Relaxed point defects in Ga2Zr5N3 (R-3m)

Each is one defect in a periodic cell, named by the atoms that it adds and removes. Nearby atoms may have rearranged, and its site needn't be the most stable one. Unless it was free, the lattice is the bulk crystal's, which may come from another functional.

One N vacancy (Ga18N26Zr45), relaxed in r2SCAN:
89
Lattice="-3.2471 3.7494 16.7187 -8.1177 -4.6867 16.7187 -1.6235 -0.9373 33.4374" pbc="T T T"
Zr -3.245 -1.874 7.097
Zr -1.623 0.939 7.098
N -1.624 -0.937 8.364
Ga -3.264 -1.885 11.876
Ga -1.617 0.935 11.882
Zr -4.871 -2.812 14.111
Zr -3.241 -0.004 14.094
N -6.491 -3.748 15.407
N -4.87 -0.94 15.408
N -1.638 -0.946 15.401
N -3.246 1.874 15.398
Zr -8.106 -4.68 16.74
Zr -3.237 -1.869 16.729
Zr -4.87 0.923 16.74
Zr -1.669 0.965 16.667
N -4.871 -2.812 18.034
N -3.262 -0.008 18.034
Zr -1.656 -0.956 19.344
Zr -3.224 1.861 19.33
Zr -6.489 -3.746 19.356
Zr -4.872 -0.946 19.357
Ga -8.135 -4.697 21.563
Ga -6.515 -1.863 21.571
Ga -3.225 -1.862 21.572
Ga -4.869 0.957 21.562
Zr -6.496 -3.751 23.807
Zr -8.118 -0.937 23.815
Zr -4.87 -0.932 23.806
Zr -1.62 -0.936 23.814
Zr -3.245 1.874 23.816
N -8.117 -2.812 25.084
N -4.872 -2.813 25.071
N -6.491 -0.001 25.083
N -3.249 0.001 25.082
Zr -8.118 -4.687 26.35
Zr -3.249 -1.876 26.343
Zr -6.494 -1.876 26.353
Zr -4.871 0.937 26.357
Ga -6.5 -3.753 28.601
Ga -8.113 -0.92 28.595
Ga -4.853 -0.949 28.596
Ga -1.645 -0.95 28.596
Ga -3.246 1.881 28.601
Zr -8.118 -4.687 30.85
Zr -9.734 -1.878 30.812
Zr -6.5 -1.878 30.814
Zr -3.246 -1.874 30.833
Zr -4.871 0.944 30.813
N -8.118 -2.795 32.119
N -4.873 -2.813 32.117
N -6.496 0.001 32.127
N -3.247 0.002 32.116
Zr -6.449 -3.723 33.388
Zr -8.118 -0.95 33.449
Zr -3.246 1.821 33.386
Zr -4.882 -0.93 33.459
N -9.743 -1.86 34.752
N -6.493 -1.858 34.752
N -3.247 -1.875 34.769
N -4.885 0.928 34.753
Zr -4.895 -2.826 36.049
Zr -3.247 0.027 36.049
Zr -8.118 -2.776 36.064
Zr -6.502 0.002 36.076
Ga -9.712 -3.767 38.286
Ga -6.524 -3.767 38.287
Ga -8.118 -0.962 38.29
Ga -4.853 -0.946 38.281
Zr -8.117 -2.812 40.534
Zr -6.489 -0.002 40.524
N -8.119 -4.688 41.805
N -9.741 -1.874 41.802
N -6.493 -1.871 41.802
N -4.87 0.935 41.801
Zr -9.743 -3.75 43.077
Zr -6.495 -3.75 43.066
Zr -8.119 -0.936 43.072
Zr -4.871 -0.937 43.076
Ga -8.1 -2.817 45.314
Ga -6.496 0.021 45.315
Zr -9.741 -3.742 47.531
Zr -8.123 -0.941 47.533
N -9.727 -1.883 48.838
Zr -8.128 -2.806 50.168
N -9.729 -3.758 51.471
N -8.103 -0.945 51.471
Zr -9.71 -1.893 52.783
Ga -11.365 -2.778 55.005
Zr -11.366 -2.813 59.796
